Relaxed surfaces of LaMoN3 (Pna21)

Miller indices refer to the conventional cell with roughly a = 7.1 Å, b = 11.3 Å, c = 3.4 Å. A slab's termination, or an adsorbate's site, needn't be the most stable one. Unless it was free, the lattice is the bulk crystal's, which may come from another functional.

A (100) slab (8 La, 8 Mo and 24 N atoms), relaxed in r2SCAN with the first 16 atoms held:
40
Lattice="3.4858 0 0 0 11.3744 0 0 0 29.1572" pbc="T T F"
Mo 3.051 6.343 12.198
N 2.414 11.272 12.27
N 0.891 2.29 12.689
N 2.634 7.977 12.982
N 0.671 5.585 13.4
Mo 1.308 0.656 13.472
La 2.543 3.694 14.153
N 0.757 10.215 14.364
N 2.5 1.159 14.793
La 0.8 7.681 15.004
Mo 3.051 10.719 15.685
N 2.414 5.789 15.757
N 0.891 3.397 16.175
N 2.634 9.084 16.469
N 0.671 0.102 16.887
Mo 1.308 5.031 16.959
N 2.51 10.957 7.642
N 0.769 5.618 8.447
Mo 0.765 10.631 8.4
La 2.508 7.252 8.763
N 0.765 8.899 8.988
N 0.791 2.928 9.359
Mo 0.785 4.584 9.909
N 0.758 0.027 10.013
La 2.527 1.71 10.552
N 2.527 4.71 10.877
N 0.744 6.967 10.965
La 0.739 9.416 11.594
La 2.482 1.958 17.564
N 2.487 4.408 18.193
N 0.784 6.664 18.281
La 0.784 9.665 18.605
N 2.5 11.347 19.145
Mo 2.528 6.791 19.248
N 2.534 8.446 19.798
N 2.508 2.476 20.169
La 0.765 4.122 20.394
N 2.512 5.756 20.711
Mo 2.508 0.743 20.757
N 0.767 0.417 21.516

A (011) slab (16 La, 16 Mo and 48 N atoms), relaxed in r2SCAN with the first 32 atoms held:
80
Lattice="6.9732 0 0 0 11.8966 0 0 0 28.2001" pbc="T T F"
N 1.89 1.455 11.557
N 1.597 7.403 11.557
N 4.665 3.611 11.988
N 5.795 9.56 11.988
Mo 1.106 2.895 12.435
N 0.215 4.792 12.44
Mo 2.38 8.844 12.435
N 3.272 10.741 12.44
La 3.061 5.577 12.726
La 0.425 11.525 12.726
La 3.912 1.254 13.224
La 6.548 7.203 13.224
N 6.759 2.064 13.427
N 3.701 8.013 13.427
N 2.308 3.296 13.714
N 1.178 9.244 13.714
Mo 5.867 3.638 14.486
Mo 4.593 9.587 14.486
N 5.083 5.323 14.566
N 5.376 11.272 14.566
N 1.89 0.433 14.89
N 1.597 6.382 14.89
N 4.665 2.59 15.321
N 5.795 8.538 15.321
Mo 1.106 1.874 15.768
N 0.215 3.771 15.773
Mo 2.38 7.822 15.768
N 3.272 9.719 15.773
La 3.061 4.556 16.058
La 0.425 10.504 16.058
La 3.912 0.233 16.557
La 6.548 6.181 16.557
Mo 5.77 5.712 7.405
Mo 4.69 11.66 7.405
N 5.28 1.364 7.807
N 5.179 7.312 7.807
N 0.501 5.601 8.186
N 2.986 11.549 8.186
N 1.776 2.572 8.294
N 4.631 4.699 8.255
N 1.711 8.52 8.294
N 5.828 10.647 8.255
Mo 1.073 3.982 9.121
Mo 2.413 9.93 9.121
La 0.278 0.751 9.289
La 3.209 6.699 9.289
La 3.851 2.396 9.642
La 6.609 8.345 9.642
N 6.61 3.172 10.027
N 3.85 9.121 10.027
N 2.349 4.418 10.327
N 1.137 10.366 10.327
N 5.321 0.377 11.028
N 5.139 6.325 11.028
Mo 5.87 4.612 11.193
Mo 4.589 10.56 11.193
N 6.694 1.061 16.703
N 3.766 7.009 16.703
N 2.349 2.281 16.974
N 1.137 8.23 16.974
N 5.32 3.947 18.145
N 5.14 9.895 18.145
Mo 6.051 2.271 18.18
Mo 4.408 8.22 18.18
N 1.737 5.19 18.465
N 1.75 11.138 18.465
N 4.65 1.247 18.742
N 5.809 7.195 18.742
N 0.413 2.18 19.439
La 2.922 2.988 19.413
N 3.074 8.128 19.439
La 0.565 8.936 19.413
Mo 1.049 0.262 19.826
Mo 2.438 6.21 19.826
La 6.12 5.25 20.114
La 4.34 11.198 20.114
N 3.634 5.037 20.581
N 6.826 10.986 20.581
N 2.521 0.657 20.804
N 0.965 6.606 20.804
